Relaxed structures from a DFT study of these cases:
- C on O's site with added F near the interface of amorphous SiO2 on amorphous InGaZnO4 (model 2)
- C on O's site near the interface of amorphous SiO2 on amorphous InGaZnO4 (model 2)

They can include metastable forms and reference structures, such as a clean host or a free molecule. Learned potentials proposed many of the starting structures, and made any amorphous part.

A periodic cell (CGa20In20O149Si35Zn20, charge +3, net moment 1 μB), relaxed in r2SCAN:
245
Lattice="11 0 0 0 11 0 0 0 26.7144" pbc="T T T"
O 6.997 1.491 0.137
In 8.455 5.845 0.086
O 3.528 9.006 0.119
Zn 9.011 1.147 0.16
O 7.239 4.002 0.542
Zn 10.755 3.491 0.568
O 6.737 6.94 0.745
Zn 5.854 0.188 0.845
O 6.745 9.495 0.858
O 9.723 10.506 0.898
Ga 2.547 10.471 1.025
Zn 2.667 7.52 1.186
O 9.736 7.736 1.176
O 4.212 0.051 1.729
Zn 2.406 2.529 1.681
O 3.944 6.198 1.689
O 9.577 2.401 1.817
O 1.447 9.142 1.777
O 1.055 4.062 1.983
O 1.6 0.826 2.067
O 9.095 5.332 2.103
In 8.487 9.16 2.121
Zn 10.581 0.671 2.312
Zn 10.733 6.546 2.284
In 7.9 3.472 2.524
In 5.717 6.639 2.553
O 1.475 6.804 2.973
O 3.457 3.251 3.092
O 6.581 2.022 3.249
In 2.824 5.205 3.166
O 7.452 7.655 3.423
Ga 4.55 10.264 3.39
O 8.992 10.718 3.443
Ga 1.654 8.575 3.584
In 0.036 3.548 3.702
O 6.762 5.074 3.66
O 3.555 8.741 3.704
O 6.342 10.187 3.737
Ga 8.492 6.013 3.807
Ga 7.447 0.644 4.106
Zn 1.91 0.753 4.067
Zn 4.838 2.352 4.06
O 0.216 1.614 4.269
O 3.794 0.597 4.43
O 9.166 4.084 4.388
O 4.438 6.242 4.425
O 10.027 6.826 4.401
O 0.914 9.969 4.58
Zn 6.844 8.68 5.049
Zn 10.111 0.122 5.063
O 1.516 4.615 5.096
Ga 5.757 5.177 5.336
O 8.544 1.307 5.459
Ga 3.738 7.695 5.452
O 1.819 7.774 5.573
O 4.598 3.667 5.677
In 0.252 6.358 5.997
O 5.008 9.009 6.006
Ga 2.773 3.621 6.106
O 6.709 6.718 6.14
O 5.971 1.04 6.18
O 8.162 9.557 6.197
In 8.987 3.176 6.304
O 2.498 1.8 6.442
Ga 1.054 9.435 6.421
In 4.165 0.099 6.473
O 7.069 4.22 6.465
O 10.94 10.925 6.867
Zn 7.619 0.286 6.971
O 9.656 5.28 7.103
O 4.068 6.632 7.062
Zn 5.981 2.709 7.168
O 10.835 2.878 7.25
Ga 0.902 1.388 7.337
Ga 7.85 5.759 7.288
O 2.608 9.897 7.308
Zn 5.635 7.788 7.48
O 10.809 8.331 7.468
Ga 9.009 8.865 7.632
O 7.922 2.038 7.938
O 2.623 4.139 7.925
O 1.16 6.231 8.127
Zn 0.439 4.413 8.189
Ga 3.04 5.987 8.39
O 8.138 7.37 8.357
O 4.377 0.601 8.615
Zn 3.295 2.481 8.817
O 8.318 10.027 8.947
O 5.37 3.055 8.991
O 1.571 1.499 9.077
O 7.519 5.031 9.172
Ga 0.692 7.801 9.203
O 5.36 8.596 9.162
In 3.537 9.698 9.162
Ga 8.286 1.891 9.63
O 2.662 7.696 9.634
Ga 5.842 4.599 9.837
Ga 8.755 6.312 9.806
O 4.2 5.592 9.912
O 0.626 9.534 10.062
Zn 9.854 10.273 10.13
O 9.844 1.232 10.171
C 10.824 3.94 10.163
O 10.321 7.14 10.252
Ga 0.509 1.971 10.445
In 7.012 8.865 10.379
In 5.105 1.258 10.491
O 9.862 4.383 10.706
O 3.543 2.646 10.882
O 7.216 1.985 11.077
Ga 3.822 7.207 11.127
O 3.541 10.68 11.067
O 7.893 6.994 11.271
O 6.087 10.552 11.364
Ga 3.656 4.244 11.651
O 8.718 9.612 11.673
O 5.741 4.556 11.767
In 1.619 10.228 11.766
O 5.442 7.851 11.902
O 0.836 1.18 12.024
O 2.862 8.473 12.332
O 3.277 5.898 12.364
In 9.7 7.848 12.356
In 7.57 0.259 12.576
Zn 7.01 3.285 12.653
In 4.55 9.68 12.734
O 0.127 6.429 12.838
In 6.711 6.298 12.873
O 2.305 3.775 13.157
Zn 0.513 4.705 13.209
Zn 1.652 7.389 13.332
O 0.378 9.14 13.341
O 6.146 1.83 13.483
O 8.094 4.586 13.555
O 8.896 0.755 13.942
In 1.18 1.914 13.899
O 10.413 3.318 13.88
O 8.277 7.376 13.915
O 2.265 10.857 13.853
O 5.606 10.514 14.251
In 3.387 5.138 14.42
O 5.297 6.193 14.471
Si 1.089 9.995 14.563
Si 9.147 3.993 14.697
Si 5.572 1.049 14.794
O 0.077 0.143 15.12
O 4.103 1.648 15.155
O 2.147 6.613 15.173
O 9.031 9.426 15.238
Si 9.438 10.978 15.223
Si 8.223 8.047 15.397
O 1.766 2.826 15.587
O 8.275 2.981 15.584
O 4.074 8.267 15.614
O 9.805 5.058 15.749
Si 5.346 7.265 15.737
O 6.64 8.189 15.72
O 1.544 9.059 15.777
O 6.468 1.22 16.13
Si 2.577 7.878 16.144
Si 3.212 2.535 16.167
O 3.994 4.06 16.2
O 9.002 0.651 16.606
Si 7.889 1.816 16.636
O 8.841 7.241 16.624
O 5.172 6.303 17.02
Si 9.424 5.83 17.147
Si 4.724 4.833 17.516
O 3.107 1.956 17.633
O 2.613 7.628 17.704
O 5.959 3.952 17.958
O 8.321 5 17.972
O 7.913 2.37 18.137
O 10.625 6.176 18.162
O 0.725 0.816 18.392
Si 7.435 3.827 18.631
O 3.624 4.91 18.656
Si 1.984 1.804 18.796
O 1.382 3.231 19.242
O 9.876 9.788 19.231
Si 2.597 7.974 19.3
Si 10.837 0.077 19.56
O 3.025 9.5 19.564
Si 10.868 6.574 19.737
O 1.132 7.572 19.81
O 2.888 1.136 19.954
O 3.648 7.064 20.097
O 7.424 3.89 20.227
Si 3.787 5.468 20.192
O 9.893 1.159 20.329
O 9.666 7.44 20.403
O 0.125 5.176 20.529
Si 9.266 9.006 20.572
O 0.952 10.572 20.633
Si 2.551 10.684 20.576
Si 1.244 4.005 20.667
O 5.261 5.212 20.704
O 7.67 9.07 20.911
O 2.649 4.729 21.048
Si 6.474 4.449 21.421
Si 9.356 0.606 21.769
O 0.962 2.859 21.768
O 9.793 9.995 21.803
O 7.735 0.559 21.851
O 3.157 10.641 22.04
O 5.837 3.221 22.247
Si 7.197 10.033 22.164
O 7.257 5.496 22.327
O 5.602 9.903 22.253
O 10.009 1.513 22.931
Si 4.404 10.639 23.039
Si 0.433 2.255 23.163
O 8.796 7.418 23.346
O 9.568 4.982 23.412
O 4.949 1.083 23.507
Si 8.229 5.905 23.543
Si 5.317 2.638 23.638
O 7.791 9.746 23.657
O 1.368 1.213 24.007
O 3.942 3.355 24.182
O 0.437 3.463 24.223
O 0.908 5.993 24.256
Si 8.84 8.703 24.328
O 3.884 9.89 24.363
Si 10.747 4.881 24.482
O 6.471 2.914 24.758
O 3.188 7.32 24.771
O 10.288 9.211 24.761
O 7.554 5.698 24.968
Si 3.988 8.618 25.331
Si 2.03 6.349 25.36
O 5.563 8.257 25.408
Si 1.204 1.247 25.626
Si 3.454 3.516 25.707
O 8.15 8.256 25.764
O 2.72 4.941 25.913
O 10.239 4.898 26.05
O 10.791 1.805 26.203
O 1.525 10.771 26.211
O 2.384 2.335 26.251
Si 6.371 2.962 26.372
Si 6.718 8.254 26.498
O 1.287 7.132 26.574
O 4.752 3.19 26.681
In 0 9.007 26.667

A periodic cell (CGa20In20O149Si35Zn20, charge +3, net moment 1 μB), relaxed in r2SCAN:
245
Lattice="11 0 0 0 11 0 0 0 26.7144" pbc="T T T"
In 8.405 5.815 0.036
In 10.976 9.066 0.021
Zn 9.032 1.202 0.196
O 7 1.503 0.196
O 3.539 9.038 0.159
Zn 10.788 3.55 0.51
O 7.236 3.997 0.546
O 6.709 6.911 0.74
Zn 5.865 0.158 0.829
O 6.771 9.486 0.875
O 9.721 10.592 0.989
Ga 2.55 10.509 1.06
Zn 2.649 7.545 1.185
O 9.726 7.877 1.286
O 4.232 0.091 1.736
Zn 2.429 2.537 1.651
O 3.936 6.213 1.668
O 9.637 2.483 1.822
O 1.444 9.182 1.791
O 1.111 4.095 1.907
O 1.638 0.857 2.135
O 9.093 5.383 2.054
In 8.462 9.273 2.227
Zn 10.708 6.623 2.302
Zn 10.605 0.724 2.38
In 7.913 3.475 2.528
In 5.701 6.647 2.552
O 1.472 6.837 2.948
O 3.422 3.259 3.116
In 2.8 5.226 3.125
O 6.647 2.077 3.42
O 7.428 7.667 3.43
Ga 4.577 10.261 3.371
In 0.045 3.558 3.578
O 6.773 5.083 3.641
Ga 1.659 8.603 3.588
O 8.939 10.829 3.56
O 3.57 8.741 3.688
O 6.366 10.216 3.743
Ga 8.496 6.047 3.768
Zn 4.836 2.364 3.977
Zn 1.945 0.834 4.181
O 0.19 1.656 4.272
O 9.2 4.11 4.309
Ga 7.388 0.685 4.393
O 4.426 6.199 4.404
O 10.021 6.845 4.405
O 3.874 0.6 4.453
O 0.967 10.009 4.6
Zn 6.865 8.682 5.048
Zn 10.142 0.114 5.088
O 1.488 4.62 5.051
Ga 5.769 5.139 5.302
Ga 3.728 7.659 5.421
O 1.812 7.759 5.545
O 8.644 1.338 5.698
O 4.62 3.625 5.683
Ga 2.75 3.612 6.037
In 0.243 6.328 6.009
O 5.053 8.938 5.951
O 6.171 0.921 6.201
In 9.136 3.268 6.225
O 6.664 6.639 6.157
O 8.216 9.529 6.164
O 2.396 1.799 6.294
O 7.137 4.114 6.431
Ga 1.102 9.422 6.429
In 4.32 10.954 6.418
O 10.957 10.884 6.885
Zn 5.977 2.691 7.024
O 9.619 5.252 7.026
O 4.014 6.629 7.03
Zn 7.867 0.255 7.189
Ga 0.899 1.367 7.34
Ga 7.811 5.709 7.292
O 2.696 9.854 7.261
O 10.767 2.818 7.487
Zn 5.597 7.726 7.479
O 10.854 8.287 7.454
Ga 9.041 8.769 7.571
O 2.644 4.098 7.853
O 1.121 6.162 8.152
O 8.215 7.305 8.334
Zn 0.583 4.312 8.367
Ga 3.001 5.98 8.364
O 4.516 0.575 8.495
O 7.804 1.812 8.487
Zn 3.409 2.388 8.7
O 8.338 9.988 8.869
O 1.764 1.183 8.968
O 5.314 3.051 8.962
O 7.253 5.147 9.088
O 5.366 8.708 9.055
Ga 0.662 7.757 9.216
In 3.5 9.766 9.185
O 2.577 7.741 9.626
In 6.096 1.176 9.723
Ga 8.713 2.612 9.818
Ga 5.671 4.656 9.81
O 4.159 5.721 9.847
Ga 8.725 6.239 9.818
O 0.533 9.559 10.01
O 9.394 4.401 10.094
Zn 9.74 10.005 10.12
O 10.599 2.619 10.33
O 10.275 7.171 10.31
C 10.689 3.996 10.396
In 6.876 8.8 10.436
O 2.808 3.049 10.546
Ga 1.411 1.868 10.588
O 3.342 10.628 11.06
O 7.602 2.087 11.186
Ga 3.661 7.132 11.173
O 6.087 10.671 11.178
O 7.808 6.957 11.257
O 5.57 4.441 11.722
O 8.614 9.596 11.663
Ga 3.603 4.067 11.794
In 1.49 10.019 11.791
O 5.317 7.89 11.878
O 0.851 1.056 12.09
Zn 10.942 4.738 12.235
O 3.05 5.761 12.349
In 9.605 7.862 12.417
O 2.74 8.32 12.374
In 7.448 0.273 12.618
Zn 7.008 3.326 12.661
In 4.332 9.769 12.742
In 6.624 6.346 12.877
O 10.882 6.384 13.031
O 2.912 3.362 13.361
Zn 1.537 7.181 13.377
O 0.313 9.087 13.378
O 6.131 1.906 13.514
O 8.113 4.696 13.463
O 10.46 3.497 13.719
O 8.972 0.728 13.81
O 2.423 10.59 13.836
In 1.102 2.063 13.871
O 8.13 7.485 13.919
O 5.696 10.542 14.091
In 3.356 5.063 14.459
O 5.24 6.215 14.454
Si 9.2 4.112 14.604
Si 1.145 9.922 14.555
Si 5.609 1.046 14.789
O 0.16 0.143 15.006
Si 9.508 0.012 15.129
O 2.137 6.545 15.22
O 8.968 9.501 15.249
O 4.133 1.47 15.287
O 8.32 3.028 15.417
Si 8.155 8.124 15.42
O 1.731 2.692 15.645
O 4.022 8.261 15.643
O 9.791 5.109 15.744
Si 5.292 7.258 15.753
O 6.579 8.197 15.809
O 1.461 8.984 15.815
O 6.599 1.186 16.062
Si 3.2 2.429 16.189
O 3.97 3.962 16.223
Si 2.534 7.832 16.171
O 9.161 0.777 16.491
Si 7.995 1.886 16.52
O 8.855 7.311 16.595
O 5.11 6.239 16.99
Si 9.394 5.887 17.129
Si 4.688 4.768 17.513
O 3.09 1.908 17.68
O 2.588 7.592 17.733
O 8.24 5.097 17.929
O 8.009 2.459 18.015
O 5.94 3.909 17.951
O 10.579 6.195 18.177
O 0.695 0.787 18.432
Si 7.438 3.857 18.577
O 3.606 4.872 18.669
Si 1.957 1.774 18.827
O 1.36 3.211 19.25
Si 2.575 7.951 19.322
O 9.831 9.774 19.277
Si 10.807 0.054 19.598
O 3 9.478 19.586
Si 10.84 6.569 19.752
O 1.107 7.562 19.836
O 2.843 1.115 20.008
O 3.627 7.037 20.113
O 7.432 3.882 20.178
Si 3.775 5.441 20.197
O 9.87 1.139 20.374
O 9.645 7.426 20.445
O 0.108 5.164 20.528
Si 9.241 8.99 20.622
Si 2.517 10.65 20.606
Si 1.226 3.994 20.667
O 5.255 5.188 20.699
O 0.919 10.531 20.667
O 7.647 9.052 20.971
O 2.636 4.706 21.058
Si 6.505 4.458 21.384
Si 9.341 0.593 21.818
O 0.933 2.852 21.771
O 7.72 0.545 21.917
O 9.769 9.978 21.857
O 3.124 10.581 22.071
O 7.305 5.536 22.245
Si 7.179 10.018 22.22
O 5.907 3.249 22.267
O 5.584 9.897 22.302
O 9.999 1.512 22.971
Si 4.379 10.651 23.056
Si 0.423 2.264 23.174
O 9.59 4.991 23.368
O 8.837 7.422 23.37
O 4.9 1.123 23.451
Si 8.246 5.908 23.498
Si 5.329 2.656 23.628
O 7.762 9.719 23.718
O 1.37 1.227 24.014
O 3.972 3.405 24.18
O 0.451 3.488 24.221
O 0.921 6.027 24.241
Si 10.76 4.913 24.449
Si 8.843 8.696 24.366
O 3.894 9.953 24.424
O 6.47 2.86 24.778
O 3.187 7.371 24.796
O 10.261 9.259 24.828
O 7.535 5.653 24.901
Si 2.024 6.391 25.363
O 5.57 8.294 25.435
Si 3.995 8.66 25.366
Si 1.211 1.272 25.631
Si 3.46 3.556 25.698
O 8.163 8.177 25.789
O 2.72 4.976 25.903
O 10.227 4.945 26.011
O 10.797 1.84 26.197
O 2.394 2.365 26.239
O 1.523 10.81 26.248
Si 6.36 2.952 26.386
Si 6.728 8.243 26.522
O 1.266 7.163 26.576
O 4.747 3.216 26.689

A periodic cell (CGa20In20O149Si35Zn20, charge +4), relaxed in r2SCAN:
245
Lattice="11 0 0 0 11 0 0 0 26.7144" pbc="T T T"
O 4.731 3.113 0.003
In 8.299 5.695 0.013
In 10.962 9.118 0.021
O 1.29 6.958 0.051
O 3.601 9.097 0.116
Zn 8.969 1.176 0.17
O 6.974 1.417 0.178
Zn 10.722 3.442 0.541
O 7.215 3.915 0.58
O 6.658 6.856 0.7
Zn 5.849 0.09 0.865
O 6.77 9.431 0.856
Ga 2.561 10.532 1.024
O 9.705 10.59 0.956
Zn 2.784 7.658 1.158
O 9.87 7.878 1.333
Zn 0.012 6.328 1.603
Zn 2.372 2.588 1.666
O 3.899 6.262 1.716
O 4.215 0.071 1.764
O 9.563 2.424 1.8
O 1.523 9.136 1.758
O 1.002 4.157 1.925
O 1.599 0.862 2.035
O 9.148 5.389 2.038
In 8.51 9.247 2.166
Zn 10.531 0.734 2.387
In 7.949 3.481 2.613
In 5.715 6.657 2.553
O 3.352 3.318 3.128
In 2.762 5.317 3.191
O 1.182 6.747 3.156
O 7.489 7.711 3.325
O 6.612 2.072 3.371
Ga 4.537 10.242 3.409
O 8.937 10.802 3.526
O 6.828 5.133 3.609
Ga 1.566 8.525 3.557
In 0.124 3.549 3.719
Ga 8.566 6.131 3.66
O 3.492 8.73 3.703
O 6.333 10.22 3.737
Zn 4.81 2.402 3.937
Zn 1.927 0.681 4.013
O 0.26 1.589 4.223
Ga 7.383 0.691 4.339
O 3.81 0.619 4.418
O 9.271 4.093 4.382
O 4.433 6.253 4.399
O 0.887 9.931 4.569
Zn 6.883 8.723 5.003
Zn 10.12 0.138 5.102
O 1.583 4.641 5.079
O 9.427 6.738 5.206
Ga 5.82 5.231 5.292
Ga 3.74 7.728 5.434
O 8.635 1.361 5.593
O 4.729 3.68 5.625
O 1.805 7.749 5.634
Ga 2.883 3.651 6.022
O 6.675 6.856 5.952
O 5 9.065 5.961
In 0.328 6.258 6.114
O 6.147 1.022 6.191
O 8.187 9.622 6.172
In 4.296 0.09 6.428
In 9.165 3.217 6.393
O 7.225 4.405 6.421
Ga 1.078 9.407 6.425
O 2.718 1.832 6.504
Ga 8.26 6.038 6.617
O 0.012 10.918 6.887
Zn 6.202 2.807 7.016
O 0.142 2.885 7.019
O 4.102 6.713 7.028
Zn 7.801 0.361 7.186
Ga 1.055 1.338 7.325
O 9.78 5.156 7.329
O 2.627 9.986 7.279
Zn 5.711 7.8 7.415
O 10.807 8.296 7.494
Ga 9 8.82 7.553
O 2.83 4.193 7.83
O 8.082 2.159 8.087
O 8.105 7.244 8.15
O 1.213 6.156 8.162
Zn 0.726 4.175 8.302
Ga 3.099 6.031 8.349
Zn 3.506 2.445 8.454
O 4.508 0.587 8.592
O 5.492 3.153 8.892
O 8.272 9.999 8.865
O 1.762 1.548 9.027
O 5.366 8.691 9.048
In 3.527 9.701 9.119
Ga 0.641 7.693 9.19
O 2.596 7.754 9.63
Ga 8.298 2.949 9.678
O 7.662 4.739 9.686
Ga 8.674 6.311 9.651
O 10.125 3.26 9.845
O 4.315 5.779 9.827
Ga 5.791 4.68 9.882
O 0.436 9.48 10.035
Zn 9.694 10.119 10.073
In 5.545 1.391 10.196
O 10.24 7.034 10.237
O 1.046 4.116 10.34
In 6.819 8.924 10.444
Ga 2.236 1.418 10.743
C 10.868 3.874 10.725
O 3.728 2.532 10.793
O 3.142 10.712 10.984
O 7.408 2.101 11.085
O 7.732 7.052 11.13
Ga 3.664 7.138 11.16
O 5.877 10.661 11.346
O 8.567 9.664 11.64
Ga 3.685 4.053 11.828
O 5.637 4.523 11.811
In 1.332 9.955 11.816
O 5.256 7.945 11.905
O 0.914 1.156 11.972
O 3.082 5.75 12.295
O 2.664 8.32 12.338
Zn 10.356 4.659 12.42
In 9.513 7.868 12.35
In 7.375 0.248 12.661
Zn 7.023 3.319 12.721
In 6.56 6.382 12.807
In 4.236 9.728 12.839
O 10.752 6.385 12.993
O 2.859 3.383 13.327
Zn 1.448 7.092 13.291
O 8.217 4.668 13.438
O 0.222 9.065 13.399
O 6.098 1.896 13.534
O 8.922 0.769 13.787
In 1.06 2.09 13.818
O 2.345 10.562 13.801
O 10.382 3.386 13.928
O 8.05 7.502 13.867
O 5.62 10.54 14.144
O 5.211 6.197 14.428
In 3.306 5.064 14.454
Si 1.069 9.908 14.563
Si 9.133 4.056 14.737
Si 5.546 1.045 14.821
O 0.098 0.144 14.986
Si 9.444 0.038 15.11
O 2.063 6.548 15.16
O 8.873 9.532 15.207
O 4.064 1.489 15.261
Si 8.092 8.132 15.384
O 8.105 3.066 15.475
O 1.682 2.707 15.604
O 3.963 8.242 15.574
Si 5.243 7.245 15.721
O 9.73 5.072 15.836
O 6.521 8.195 15.782
O 1.413 8.987 15.819
O 6.509 1.157 16.114
Si 2.479 7.817 16.134
Si 3.137 2.446 16.175
O 3.916 3.974 16.212
O 9.098 0.815 16.463
O 8.807 7.315 16.547
Si 7.893 1.877 16.567
O 5.052 6.242 16.967
Si 9.325 5.917 17.174
Si 4.646 4.771 17.505
O 3.03 1.927 17.662
O 2.559 7.566 17.692
O 5.904 3.908 17.921
O 8.173 5.134 17.983
O 7.966 2.457 18.053
O 10.518 6.244 18.195
O 0.645 0.814 18.43
Si 7.384 3.863 18.592
O 3.585 4.864 18.678
Si 1.911 1.795 18.823
O 1.325 3.231 19.262
Si 2.562 7.95 19.282
O 9.804 9.79 19.284
O 2.971 9.486 19.519
Si 10.779 0.07 19.605
Si 10.822 6.586 19.769
O 1.107 7.553 19.824
O 2.815 1.126 19.981
O 3.631 7.052 20.072
O 7.364 3.851 20.187
Si 3.75 5.456 20.199
O 9.849 1.15 20.396
O 0.066 5.174 20.535
O 9.65 7.448 20.483
Si 9.238 9.006 20.637
O 0.907 10.531 20.648
Si 2.503 10.651 20.558
Si 1.194 4.015 20.677
O 5.212 5.185 20.741
O 7.648 9.051 20.985
O 2.593 4.749 21.061
Si 6.462 4.435 21.401
Si 9.324 0.602 21.839
O 0.913 2.88 21.793
O 9.767 9.992 21.873
O 7.705 0.536 21.958
O 3.143 10.578 22.007
O 7.31 5.501 22.23
Si 7.183 10 22.244
O 5.879 3.223 22.288
O 5.591 9.85 22.308
O 9.978 1.528 22.989
Si 4.372 10.611 23.019
Si 0.409 2.267 23.185
O 9.58 4.959 23.422
O 8.825 7.382 23.37
O 4.908 1.063 23.471
Si 8.229 5.874 23.493
Si 5.324 2.601 23.642
O 7.772 9.686 23.741
O 1.354 1.208 24.002
O 3.956 3.328 24.197
O 0.449 3.469 24.265
O 3.832 9.864 24.34
O 0.903 6.003 24.355
Si 8.849 8.649 24.371
Si 10.741 4.881 24.506
O 6.458 2.822 24.797
O 10.281 9.193 24.817
O 7.474 5.614 24.873
O 3.151 7.312 24.924
Si 4.006 8.631 25.332
O 5.581 8.266 25.386
Si 2.034 6.279 25.47
Si 1.18 1.225 25.615
Si 3.458 3.451 25.715
O 8.18 8.119 25.801
O 2.74 4.874 25.955
O 10.199 4.909 26.077
O 10.763 1.782 26.182
O 1.498 10.75 26.213
O 2.368 2.292 26.253
Si 6.343 2.872 26.407
Si 6.725 8.2 26.494

A periodic cell (CGa20In20O149Si35Zn20, charge +4), relaxed in r2SCAN:
245
Lattice="11 0 0 0 11 0 0 0 26.7144" pbc="T T T"
O 7.019 1.421 0.025
In 8.461 5.833 0.072
O 3.501 9.02 0.14
O 7.315 3.929 0.515
Zn 10.77 3.501 0.663
O 6.759 6.938 0.748
O 9.629 10.472 0.717
Zn 5.816 0.183 0.812
O 6.717 9.492 0.835
O 9.757 7.727 1.137
Ga 2.523 10.489 1.052
Zn 2.666 7.538 1.228
O 4.17 0.122 1.721
O 3.954 6.204 1.689
Zn 2.474 2.553 1.766
O 1.384 9.199 1.786
Zn 10.53 0.647 1.999
O 1.501 0.898 2.125
O 9.782 2.504 2.14
O 1.12 4.091 2.051
O 9.1 5.367 2.098
In 8.489 9.132 2.056
Zn 10.772 6.56 2.263
In 7.95 3.545 2.545
In 5.718 6.69 2.549
O 1.505 6.862 2.971
O 6.582 2.077 3.092
O 3.523 3.274 3.178
In 2.836 5.23 3.183
O 9.092 10.749 3.31
O 7.457 7.73 3.411
Ga 4.54 10.347 3.401
Ga 1.608 8.644 3.602
In 0.041 3.488 3.735
O 6.796 5.151 3.666
O 3.521 8.83 3.682
O 6.358 10.283 3.684
Ga 7.548 0.714 3.828
Ga 8.524 6.084 3.803
Zn 1.848 0.794 4.072
Zn 4.915 2.362 4.194
O 10.036 6.986 4.327
O 3.725 0.632 4.435
O 4.474 6.373 4.41
O 9.231 4.231 4.457
O 0.847 10.058 4.582
O 0.45 1.846 4.91
Zn 10.138 0.243 4.997
Zn 6.857 8.778 5.022
O 1.532 4.732 5.135
O 8.544 1.448 5.235
Ga 5.789 5.314 5.327
Ga 3.729 7.819 5.426
O 1.788 7.901 5.554
O 4.64 3.854 5.695
In 0.236 6.479 5.921
O 5.81 1.328 6.003
O 5.019 9.143 5.97
Ga 2.842 3.786 6.108
O 6.735 6.863 6.136
O 8.094 9.718 6.24
In 8.953 3.256 6.324
In 4.126 0.204 6.484
O 7.106 4.351 6.465
Ga 1.01 9.553 6.457
Zn 7.446 0.479 6.619
O 2.646 1.981 6.583
O 10.888 0.039 6.879
O 4.051 6.786 7.029
Ga 0.858 1.589 7.082
O 9.664 5.492 7.107
Zn 5.971 2.873 7.172
Ga 7.865 5.918 7.27
O 2.596 9.957 7.308
O 10.69 2.982 7.476
Zn 5.635 7.918 7.454
O 10.763 8.486 7.531
Ga 9.003 9.159 7.697
O 7.87 1.985 7.84
O 2.627 4.29 7.933
Zn 0.527 4.548 7.969
O 1.156 6.342 8.079
Ga 3.061 6.125 8.383
O 8.119 7.652 8.433
O 4.466 0.568 8.605
Zn 3.313 2.547 8.738
O 1.564 1.624 8.918
O 5.327 3.131 8.956
O 7.493 5.217 9.087
O 8.316 10.3 9.101
Ga 0.668 7.837 9.202
O 5.359 8.607 9.178
In 3.547 9.706 9.151
Ga 8.245 1.267 9.421
O 2.647 7.724 9.648
Ga 8.748 6.45 9.736
Ga 5.847 4.665 9.781
O 4.273 5.707 9.845
O 0.619 9.528 10.125
O 9.842 1.192 10.283
O 10.376 7.035 10.272
Ga 0.573 1.703 10.35
Zn 9.872 10.209 10.393
In 5.111 1.224 10.488
In 6.969 8.783 10.451
O 3.535 2.603 10.839
C 10.52 3.642 10.805
O 7.221 1.783 10.926
O 9.55 4.205 10.902
Ga 3.857 7.153 11.116
O 3.542 10.639 11.072
O 7.932 6.922 11.303
O 6.056 10.46 11.402
Ga 3.677 4.131 11.714
O 5.775 4.492 11.708
O 8.682 9.487 11.753
In 1.669 10.127 11.828
O 5.475 7.777 11.922
O 0.925 1.113 12.001
O 3.323 5.817 12.344
In 9.707 7.719 12.426
O 2.903 8.394 12.361
Zn 7.074 3.173 12.464
In 7.52 0.204 12.601
O 0.171 6.317 12.846
In 4.573 9.61 12.761
In 6.737 6.183 12.874
O 2.399 3.696 13.227
Zn 1.676 7.314 13.342
O 6.13 1.831 13.435
Zn 0.628 4.648 13.387
O 0.39 9.043 13.366
O 8.115 4.455 13.487
O 8.905 0.689 13.911
In 1.201 1.82 13.909
O 10.449 3.247 13.867
O 2.252 10.775 13.896
O 8.284 7.241 13.957
O 5.619 10.517 14.245
In 3.471 5.113 14.433
O 5.345 6.147 14.483
Si 1.071 9.911 14.602
Si 9.159 3.914 14.666
Si 5.554 1.063 14.762
O 0.056 0.068 15.128
O 4.074 1.641 15.116
O 2.169 6.544 15.181
O 9.036 9.345 15.186
Si 9.414 10.906 15.205
Si 8.228 7.975 15.411
O 1.724 2.749 15.61
O 8.319 2.908 15.579
O 4.081 8.21 15.597
O 9.794 5.016 15.704
Si 5.364 7.224 15.75
O 6.65 8.159 15.731
O 1.533 8.978 15.812
O 6.431 1.242 16.104
Si 3.188 2.497 16.169
O 3.972 4.019 16.218
Si 2.593 7.813 16.158
O 8.936 0.549 16.586
Si 7.875 1.762 16.627
O 8.847 7.188 16.647
O 5.175 6.253 17.021
Si 9.428 5.76 17.131
Si 4.717 4.788 17.532
O 3.109 1.913 17.634
O 2.661 7.573 17.716
O 8.324 4.922 17.941
O 5.951 3.901 17.962
O 7.904 2.306 18.13
O 10.629 6.095 18.152
O 0.724 0.778 18.393
Si 7.432 3.766 18.623
O 3.62 4.882 18.672
Si 1.986 1.763 18.8
O 9.864 9.761 19.228
O 1.385 3.188 19.257
Si 2.596 7.936 19.309
Si 10.837 0.041 19.561
O 3.027 9.46 19.574
Si 10.864 6.532 19.72
O 1.11 7.553 19.77
O 2.887 1.095 19.959
O 3.614 7.024 20.142
O 7.425 3.844 20.219
Si 3.787 5.432 20.211
O 9.902 1.13 20.336
O 9.654 7.4 20.378
O 0.146 5.153 20.537
Si 9.255 8.967 20.559
O 0.948 10.53 20.635
Si 2.547 10.644 20.581
Si 1.251 3.969 20.677
O 5.278 5.204 20.693
O 7.658 9.034 20.906
O 2.668 4.665 21.07
Si 6.475 4.415 21.407
O 7.726 0.531 21.835
Si 9.349 0.567 21.763
O 0.944 2.836 21.791
O 9.779 9.954 21.798
Si 7.182 10.007 22.148
O 3.142 10.611 22.054
O 5.801 3.2 22.226
O 7.273 5.439 22.327
O 5.589 9.874 22.258
O 9.991 1.466 22.947
Si 4.396 10.618 23.043
Si 0.412 2.221 23.174
O 8.782 7.393 23.331
O 4.951 1.061 23.506
O 9.573 4.962 23.451
Si 8.227 5.877 23.543
Si 5.303 2.62 23.623
O 7.781 9.737 23.65
O 1.335 1.186 24.046
O 3.929 3.319 24.198
O 0.408 3.41 24.261
O 0.916 5.945 24.299
Si 8.828 8.683 24.302
O 3.878 9.892 24.386
Si 10.748 4.843 24.521
O 6.475 2.92 24.724
O 10.277 9.204 24.728
O 3.161 7.324 24.791
O 7.545 5.691 24.97
Si 3.966 8.618 25.349
Si 2.042 6.321 25.391
O 5.532 8.227 25.42
Si 1.18 1.269 25.66
Si 3.467 3.493 25.728
O 8.138 8.254 25.746
O 2.758 4.929 25.942
O 10.248 4.858 26.094
O 10.739 1.79 26.271
O 2.361 2.343 26.293
Si 6.401 2.933 26.34
O 1.488 10.797 26.261
Zn 8.929 0.951 26.451
Si 6.707 8.241 26.482
O 1.294 7.107 26.608
In 0.022 8.956 26.613
O 4.782 3.143 26.68
